Relaxed structures: Fm-3m Au(111) on I4/mmm Tb2O2Te(103)

9 cells of Au(111) on 2 of Tb2O2Te(103), with [1-32] along [010]; the film is strained by +2.8% and −1.0% in the plane and −1.2% along its normal. The learned potential PET-MAD placed the film on the substrate, for up to three pairs of terminations. DFT then relaxed up to 6 Å on each side of the interface, with the rest of the substrate held and the rest of the film rigid, and the same atoms of each slab alone.

The interface (45 Au, 32 O, 32 Tb and 16 Te atoms), relaxed in r2SCAN+rVV10:
125
Lattice="-7.8342 0 0 -1.9586 -8.5549 0 0 0 46.08" pbc="T T F"
O -7.833 -1.958 6.626
O -3.916 -1.958 6.626
Te -5.883 -6.799 7.275
Te -1.966 -6.799 7.275
Tb -5.879 -1.178 7.339
Tb -1.962 -1.178 7.339
Tb -7.835 -4.066 7.394
Tb -3.918 -4.066 7.394
O -5.876 -3.256 8.05
O -1.959 -3.256 8.05
O -7.834 -4.537 9.511
O -3.917 -4.537 9.511
Tb -7.836 -6.713 10.066
Tb -3.919 -6.713 10.066
Te -7.832 -0.951 10.107
Te -3.915 -0.951 10.107
Tb -5.877 -3.783 10.251
Tb -1.96 -3.783 10.251
O -5.876 -5.913 10.857
O -1.959 -5.913 10.857
O -7.834 -7.263 12.247
O -3.917 -7.263 12.247
Tb -5.876 -0.85 12.917
Tb -1.958 -0.85 12.917
Tb -5.876 -6.466 13
Tb -1.958 -6.466 13
Te -7.834 -3.658 12.959
Te -3.917 -3.658 12.959
O -7.834 -0.053 13.67
O -3.917 -0.053 13.67
O -5.876 -1.399 15.094
O -1.958 -1.399 15.094
Te -7.834 -6.349 15.806
Te -3.917 -6.349 15.806
Tb -5.876 -3.541 15.764
Tb -1.958 -3.541 15.764
Tb -7.834 -0.602 15.847
Tb -3.917 -0.602 15.847
O -7.834 -2.744 16.517
O -3.917 -2.744 16.517
O -5.876 -4.089 17.941
O -1.958 -4.089 17.941
Tb -5.876 -6.231 18.611
Tb -1.958 -6.231 18.611
Tb -7.834 -3.292 18.694
Tb -3.917 -3.292 18.694
Te -5.876 -0.484 18.653
Te -1.958 -0.484 18.653
O -7.834 -5.434 19.364
O -3.917 -5.434 19.364
O -5.876 -6.779 20.788
O -1.958 -6.779 20.788
Tb -7.834 -5.982 21.541
Tb -3.917 -5.982 21.541
Te -5.876 -3.174 21.5
Te -1.958 -3.174 21.5
Tb -7.834 -0.366 21.459
Tb -3.917 -0.366 21.459
O -7.834 -8.124 22.212
O -3.917 -8.124 22.212
O -7.834 -0.901 23.636
O -3.911 -0.897 23.651
Te -1.965 -5.852 24.312
Tb -7.837 -3.043 24.304
Tb -3.905 -3.046 24.31
Te -5.88 -5.917 24.38
Tb -5.876 -0.111 24.385
Tb -1.95 -0.101 24.39
O -5.867 -2.247 25.036
O -1.958 -2.232 25.056
O -7.828 -3.575 26.46
O -3.909 -3.573 26.48
Te -9.758 -8.478 27.135
Tb -7.824 -5.737 27.112
Tb -3.901 -5.724 27.167
Tb -5.876 -2.807 27.222
Tb -1.944 -2.82 27.247
Te -5.846 -8.534 27.407
O -5.88 -4.957 27.714
O -1.93 -4.984 27.697
Au -9.735 -8.551 29.911
Au -6.925 -7.596 29.923
Au -2.724 -0.999 29.889
Au -3.461 -3.779 30.038
Au -8.376 -2.815 30.012
Au -4.011 -6.629 30.095
Au -9.044 -5.629 30.064
Au -6.253 -4.733 30.053
Au -5.589 -1.881 30.066
Au -3.54 -8.29 32.345
Au -8.534 -7.328 32.306
Au -2.243 -2.531 32.349
Au -5.73 -6.375 32.366
Au -2.88 -5.395 32.41
Au -7.881 -4.446 32.392
Au -5.076 -3.509 32.403
Au -7.23 -1.565 32.382
Au -4.391 -0.638 32.359
Au -5.207 -7.981 34.695
Au -2.378 -7.03 34.695
Au -7.383 -6.08 34.695
Au -4.554 -5.129 34.695
Au -1.725 -4.178 34.695
Au -6.73 -3.228 34.695
Au -3.901 -2.277 34.695
Au -1.072 -1.327 34.695
Au -6.077 -0.376 34.695
Au -6.877 -7.671 37.034
Au -4.048 -6.721 37.034
Au -9.053 -5.77 37.034
Au -6.224 -4.819 37.034
Au -3.395 -3.869 37.034
Au -8.4 -2.918 37.034
Au -5.571 -1.968 37.034
Au -2.742 -1.017 37.034
Au -7.747 -0.067 37.034
Au -3.542 -8.315 39.426
Au -8.547 -7.364 39.426
Au -5.718 -6.414 39.426
Au -2.889 -5.463 39.426
Au -7.894 -4.513 39.426
Au -5.065 -3.562 39.426
Au -2.236 -2.611 39.426
Au -7.242 -1.661 39.426
Au -4.412 -0.71 39.426

The slab of I4/mmm Tb2O2Te(103) alone (32 O, 32 Tb and 16 Te atoms), relaxed in r2SCAN+rVV10:
80
Lattice="-7.8342 0 0 -1.9586 -8.5549 0 0 0 34.56" pbc="T T F"
O -7.833 -1.958 6.674
O -3.916 -1.958 6.674
Te -5.883 -6.799 7.323
Te -1.966 -6.799 7.323
Tb -7.835 -4.066 7.443
Tb -3.918 -4.066 7.443
Tb -5.879 -1.178 7.387
Tb -1.962 -1.178 7.387
O -5.876 -3.256 8.099
O -1.959 -3.256 8.099
O -7.834 -4.537 9.559
O -3.917 -4.537 9.559
Tb -7.836 -6.713 10.114
Tb -3.919 -6.713 10.114
Te -7.832 -0.951 10.156
Te -3.915 -0.951 10.156
Tb -5.877 -3.783 10.299
Tb -1.96 -3.783 10.299
O -5.876 -5.913 10.905
O -1.959 -5.913 10.905
O -7.834 -7.263 12.295
O -3.917 -7.263 12.295
Tb -5.876 -6.466 13.048
Tb -1.958 -6.466 13.048
Te -7.834 -3.658 13.007
Te -3.917 -3.658 13.007
Tb -5.876 -0.85 12.966
Tb -1.958 -0.85 12.966
O -7.834 -0.053 13.719
O -3.917 -0.053 13.719
O -5.876 -1.399 15.142
O -1.958 -1.399 15.142
Tb -5.876 -3.541 15.813
Tb -1.958 -3.541 15.813
Te -7.834 -6.349 15.854
Te -3.917 -6.349 15.854
Tb -7.834 -0.602 15.895
Tb -3.917 -0.602 15.895
O -7.834 -2.744 16.566
O -3.917 -2.744 16.566
O -5.876 -4.089 17.989
O -1.958 -4.089 17.989
Tb -5.876 -6.231 18.66
Tb -1.958 -6.231 18.66
Tb -7.834 -3.292 18.742
Tb -3.917 -3.292 18.742
Te -5.876 -0.484 18.701
Te -1.958 -0.484 18.701
O -7.834 -5.434 19.413
O -3.917 -5.434 19.413
O -5.876 -6.779 20.836
O -1.958 -6.779 20.836
Te -5.876 -3.174 21.548
Te -1.958 -3.174 21.548
Tb -7.834 -0.366 21.507
Tb -3.917 -0.366 21.507
Tb -7.834 -5.982 21.589
Tb -3.917 -5.982 21.589
O -7.834 -8.124 22.26
O -3.917 -8.124 22.26
O -7.834 -0.92 23.668
O -3.917 -0.919 23.668
Tb -7.835 -3.066 24.274
Tb -3.918 -3.066 24.274
Te -5.878 -5.874 24.421
Te -1.963 -5.874 24.42
Tb -5.875 -0.116 24.466
Tb -1.958 -0.116 24.466
O -5.876 -2.297 25.023
O -1.959 -2.297 25.023
O -7.835 -3.578 26.484
O -3.918 -3.578 26.484
Tb -7.835 -5.663 27.21
Tb -3.918 -5.663 27.21
Tb -5.876 -2.748 27.16
Tb -1.959 -2.748 27.16
Te -7.833 -0.056 27.27
Te -3.916 -0.056 27.271
O -5.877 -4.871 27.924
O -1.96 -4.871 27.924

The strained slab of Fm-3m Au(111) alone (45 Au atoms), relaxed in r2SCAN+rVV10:
45
Lattice="-7.8342 0 0 -1.9586 -8.5549 0 0 0 23.04" pbc="T T F"
Au -9.664 -8.547 6.841
Au -6.835 -7.597 6.842
Au -4.005 -6.645 6.843
Au -9.01 -5.694 6.843
Au -6.181 -4.745 6.842
Au -3.352 -3.793 6.843
Au -8.357 -2.842 6.842
Au -5.529 -1.893 6.841
Au -2.7 -0.942 6.842
Au -3.51 -8.255 9.201
Au -8.516 -7.304 9.201
Au -5.687 -6.354 9.201
Au -2.858 -5.403 9.201
Au -7.862 -4.452 9.201
Au -5.033 -3.502 9.201
Au -2.204 -2.551 9.201
Au -7.209 -1.601 9.201
Au -4.38 -0.651 9.201
Au -5.196 -7.969 11.524
Au -2.367 -7.019 11.524
Au -7.372 -6.068 11.524
Au -4.543 -5.117 11.524
Au -1.714 -4.167 11.524
Au -6.719 -3.216 11.524
Au -3.89 -2.266 11.524
Au -1.061 -1.315 11.524
Au -6.066 -0.365 11.524
Au -6.866 -7.659 13.864
Au -4.037 -6.709 13.864
Au -9.042 -5.758 13.864
Au -6.213 -4.808 13.864
Au -3.384 -3.857 13.864
Au -8.389 -2.907 13.864
Au -5.56 -1.956 13.864
Au -2.731 -1.006 13.864
Au -7.736 -0.055 13.864
Au -3.531 -8.303 16.255
Au -8.537 -7.353 16.255
Au -5.708 -6.402 16.255
Au -2.879 -5.452 16.255
Au -7.884 -4.501 16.255
Au -5.055 -3.55 16.255
Au -2.226 -2.6 16.255
Au -7.231 -1.649 16.255
Au -4.402 -0.699 16.255
